Relaxed structures: Ti6In2N

Films of Ti6In2N with (10-10) faces were cut to different thicknesses. Each has the bulk's composition, and bare surfaces. Indices refer to the conventional cell of the ordered crystal (P-3m1). The in-plane lattice was held at the bulk's, and all atoms relaxed.

Ti6In2N (P-3m1), relaxed in r2SCAN+D3(BJ)-ATM:
{"group": "P-3m1", "cell": {"a": 5.905, "c": 4.777}, "sites": [["In", "2d", "1/3", "2/3", 0.7537], ["N", "1a", 0, 0, 0], ["Ti", "6i", 0.1637, 0.3274, 0.2568]]}

The (10-10) surface of Ti6In2N (P-3m1), 5.1 Å film, relaxed in r2SCAN:
9
Lattice="5.9324 0 0 0 4.7926 0 0 0 16.3935" pbc="T T F"
In 0 3.665 6.472
Ti 2.966 3.743 6.493
Ti 1.55 1.288 7.396
Ti 4.382 1.288 7.396
N 2.966 0 8.197
Ti 1.55 3.504 8.998
Ti 4.382 3.504 8.998
In 0 1.127 9.921
Ti 2.966 1.05 9.9

The (10-10) surface of Ti6In2N (P-3m1), 5.1 Å film, relaxed in PBEsol:
9
Lattice="5.8776 0 0 0 4.7552 0 0 0 16.3935" pbc="T T F"
In 0 3.646 6.486
Ti 2.939 3.736 6.497
Ti 1.538 1.28 7.407
Ti 4.339 1.28 7.407
N 2.939 0 8.197
Ti 1.538 3.475 8.987
Ti 4.339 3.475 8.987
Ti 2.939 1.019 9.897
In 0 1.109 9.907

The (10-10) surface of Ti6In2N (P-3m1), 5.1 Å film, relaxed in r2SCAN+D3(BJ)-ATM:
9
Lattice="5.9054 0 0 0 4.7776 0 0 0 16.3935" pbc="T T F"
In 0 3.655 6.468
Ti 2.953 3.734 6.49
Ti 1.54 1.286 7.395
Ti 4.366 1.286 7.395
N 2.953 0 8.197
Ti 1.54 3.491 8.998
Ti 4.366 3.491 8.998
Ti 2.953 1.044 9.904
In 0 1.122 9.925

The (10-10) surface of Ti6In2N (P-3m1), 10.2 Å film, relaxed in r2SCAN:
18
Lattice="5.9324 0 0 0 4.7926 0 0 0 21.4836" pbc="T T F"
In 0 3.689 6.402
Ti 2.966 3.756 6.482
Ti 1.542 1.3 7.345
Ti 4.391 1.3 7.345
N 2.966 0.049 8.175
Ti 1.53 3.565 8.983
Ti 4.403 3.565 8.983
In 0 1.2 9.864
Ti 2.966 1.191 9.891
Ti 0 3.602 11.593
In 2.966 3.593 11.62
Ti 1.436 1.228 12.501
Ti 4.496 1.228 12.501
N 0 4.744 13.309
Ti 1.424 3.492 14.139
Ti 4.508 3.492 14.139
Ti 0 1.036 15.002
In 2.966 1.104 15.081

The (10-10) surface of Ti6In2N (P-3m1), 10.2 Å film, relaxed in PBEsol:
18
Lattice="5.8776 0 0 0 4.7552 0 0 0 21.4836" pbc="T T F"
In 0 3.695 6.438
Ti 2.939 3.78 6.5
Ti 1.535 1.316 7.376
Ti 4.343 1.316 7.376
N 2.939 0.066 8.199
Ti 1.523 3.547 8.992
Ti 4.355 3.547 8.992
In 0 1.197 9.866
Ti 2.939 1.167 9.916
Ti 0 3.588 11.567
In 2.939 3.558 11.618
Ti 1.416 1.208 12.491
Ti 4.462 1.208 12.491
N 0 4.689 13.284
Ti 1.404 3.439 14.108
Ti 4.474 3.439 14.108
Ti 0 0.975 14.983
In 2.939 1.061 15.045

The (10-10) surface of Ti6In2N (P-3m1), 10.2 Å film, relaxed in r2SCAN+D3(BJ)-ATM:
18
Lattice="5.9054 0 0 0 4.7776 0 0 0 21.4836" pbc="T T F"
In 0 3.671 6.409
Ti 2.953 3.732 6.495
Ti 1.529 1.293 7.355
Ti 4.376 1.293 7.355
N 2.953 0.045 8.184
Ti 1.517 3.552 8.993
Ti 4.389 3.552 8.993
In 0 1.193 9.869
Ti 2.953 1.191 9.898
Ti 0 3.586 11.586
In 2.953 3.585 11.614
Ti 1.436 1.225 12.49
Ti 4.469 1.225 12.49
N 0 4.732 13.299
Ti 1.423 3.484 14.128
Ti 4.482 3.484 14.128
Ti 0 1.045 14.988
In 2.953 1.106 15.075

The (10-10) surface of Ti6In2N (P-3m1), 15.3 Å film, relaxed in r2SCAN:
27
Lattice="5.9324 0 0 0 4.7926 0 0 0 26.5738" pbc="T T F"
In 0 3.702 6.375
Ti 2.966 3.763 6.457
Ti 1.54 1.315 7.322
Ti 4.393 1.315 7.322
N 2.966 0.062 8.147
Ti 1.528 3.576 8.956
Ti 4.405 3.576 8.956
In 0 1.204 9.834
Ti 2.966 1.214 9.862
Ti 0 3.59 11.592
In 2.966 3.612 11.573
Ti 1.44 1.238 12.447
Ti 4.492 1.238 12.447
N 0 0 13.287
Ti 1.44 3.555 14.127
Ti 4.492 3.555 14.127
Ti 0 1.203 14.982
In 2.966 1.181 15.001
In 0 3.589 16.739
Ti 2.966 3.579 16.711
Ti 1.528 1.216 17.618
Ti 4.405 1.216 17.618
N 2.966 4.731 18.427
Ti 1.54 3.478 19.252
Ti 4.393 3.478 19.252
Ti 2.966 1.03 20.117
In 0 1.091 20.199

The (10-10) surface of Ti6In2N (P-3m1), 15.3 Å film, relaxed in PBEsol:
27
Lattice="5.8776 0 0 0 4.7552 0 0 0 26.5738" pbc="T T F"
In 0 3.712 6.428
Ti 2.939 3.79 6.494
Ti 1.532 1.333 7.37
Ti 4.346 1.333 7.37
N 2.939 0.084 8.191
Ti 1.521 3.567 8.985
Ti 4.357 3.567 8.985
In 0 1.209 9.857
Ti 2.939 1.2 9.904
Ti 0 3.59 11.588
In 2.939 3.588 11.587
Ti 1.424 1.23 12.458
Ti 4.453 1.23 12.458
N 0 0 13.287
Ti 1.424 3.525 14.115
Ti 4.453 3.525 14.115
Ti 0 1.165 14.985
In 2.939 1.167 14.987
In 0 3.546 16.717
Ti 2.939 3.555 16.669
Ti 1.521 1.188 17.589
Ti 4.357 1.188 17.589
N 2.939 4.671 18.383
Ti 1.532 3.422 19.204
Ti 4.346 3.422 19.204
In 0 1.043 20.146
Ti 2.939 0.965 20.079

The (10-10) surface of Ti6In2N (P-3m1), 15.3 Å film, relaxed in r2SCAN+D3(BJ)-ATM:
27
Lattice="5.9054 0 0 0 4.7776 0 0 0 26.5738" pbc="T T F"
In 0 3.671 6.393
Ti 2.953 3.723 6.487
Ti 1.526 1.296 7.345
Ti 4.38 1.296 7.345
N 2.953 0.048 8.17
Ti 1.513 3.556 8.98
Ti 4.392 3.556 8.98
In 0 1.189 9.853
Ti 2.953 1.209 9.879
Ti 0 3.565 11.601
In 2.953 3.598 11.58
Ti 1.44 1.23 12.447
Ti 4.465 1.23 12.447
N 0 0 13.287
Ti 1.44 3.548 14.127
Ti 4.465 3.548 14.127
Ti 0 1.212 14.973
In 2.953 1.179 14.994
In 0 3.589 16.721
Ti 2.953 3.568 16.695
Ti 1.513 1.221 17.593
Ti 4.392 1.221 17.593
N 2.953 4.729 18.404
Ti 1.526 3.482 19.229
Ti 4.38 3.482 19.229
Ti 2.953 1.055 20.087
In 0 1.106 20.181

The (10-10) surface of Ti6In2N (P-3m1), 20.4 Å film, relaxed in r2SCAN:
36
Lattice="5.9324 0 0 0 4.7926 0 0 0 31.664" pbc="T T F"
In 0 3.714 6.343
Ti 2.966 3.775 6.428
Ti 1.539 1.325 7.292
Ti 4.394 1.325 7.292
N 2.966 0.073 8.119
Ti 1.526 3.589 8.926
Ti 4.406 3.589 8.926
In 0 1.216 9.808
Ti 2.966 1.225 9.835
In 2.966 3.624 11.544
Ti 0 3.601 11.565
Ti 1.444 1.25 12.421
Ti 4.488 1.25 12.421
N 0 0.013 13.259
Ti 1.444 3.569 14.097
Ti 4.489 3.569 14.097
Ti 0 1.223 14.949
In 2.966 1.188 14.971
In 0 3.604 16.693
Ti 2.966 3.57 16.715
Ti 1.522 1.224 17.567
Ti 4.41 1.224 17.567
N 2.966 4.78 18.405
Ti 1.522 3.542 19.243
Ti 4.411 3.542 19.243
In 0 1.169 20.12
Ti 2.966 1.192 20.099
Ti 0 3.568 21.829
In 2.966 3.577 21.856
Ti 1.44 1.204 22.738
Ti 4.492 1.204 22.738
N 0 4.72 23.545
Ti 1.428 3.468 24.372
Ti 4.505 3.468 24.372
Ti 0 1.018 25.236
In 2.966 1.079 25.321

The (10-10) surface of Ti6In2N (P-3m1), 20.4 Å film, relaxed in PBEsol:
36
Lattice="5.8776 0 0 0 4.7552 0 0 0 31.664" pbc="T T F"
In 0 3.719 6.425
Ti 2.939 3.797 6.492
Ti 1.531 1.34 7.367
Ti 4.347 1.34 7.367
N 2.939 0.092 8.188
Ti 1.52 3.576 8.983
Ti 4.358 3.576 8.983
In 0 1.217 9.856
Ti 2.939 1.211 9.901
Ti 0 3.595 11.59
In 2.939 3.601 11.582
Ti 1.43 1.244 12.454
Ti 4.448 1.244 12.454
N 0 0.015 13.281
Ti 1.43 3.545 14.11
Ti 4.448 3.545 14.11
Ti 0 1.199 14.968
In 2.939 1.181 14.978
In 0 3.574 16.686
Ti 2.939 3.556 16.696
Ti 1.509 1.21 17.554
Ti 4.368 1.21 17.554
N 2.939 4.74 18.383
Ti 1.509 3.511 19.21
Ti 4.369 3.511 19.21
In 0 1.154 20.082
Ti 2.939 1.16 20.074
Ti 0 3.544 21.763
In 2.939 3.538 21.808
Ti 1.419 1.179 22.681
Ti 4.458 1.179 22.681
N 0 4.663 23.476
Ti 1.408 3.415 24.297
Ti 4.47 3.415 24.297
Ti 0 0.958 25.172
In 2.939 1.037 25.239

The (10-10) surface of Ti6In2N (P-3m1), 20.4 Å film, relaxed in r2SCAN+D3(BJ)-ATM:
36
Lattice="5.9054 0 0 0 4.7776 0 0 0 31.664" pbc="T T F"
In 0 3.696 6.376
Ti 2.953 3.753 6.465
Ti 1.528 1.318 7.327
Ti 4.378 1.318 7.327
N 2.953 0.068 8.153
Ti 1.514 3.573 8.962
Ti 4.391 3.573 8.962
In 0 1.206 9.837
Ti 2.953 1.221 9.867
Ti 0 3.582 11.582
In 2.953 3.612 11.564
Ti 1.442 1.245 12.434
Ti 4.463 1.245 12.434
N 0 0.011 13.271
Ti 1.442 3.555 14.109
Ti 4.464 3.555 14.109
Ti 0 1.223 14.956
In 2.953 1.181 14.975
In 0 3.596 16.689
Ti 2.953 3.554 16.708
Ti 1.511 1.222 17.555
Ti 4.394 1.222 17.555
N 2.953 4.766 18.393
Ti 1.51 3.532 19.23
Ti 4.395 3.532 19.23
In 0 1.166 20.1
Ti 2.953 1.195 20.082
Ti 0 3.556 21.797
In 2.953 3.572 21.827
Ti 1.438 1.205 22.702
Ti 4.467 1.205 22.702
N 0 4.71 23.511
Ti 1.425 3.46 24.337
Ti 4.48 3.46 24.337
Ti 0 1.025 25.199
In 2.953 1.081 25.288
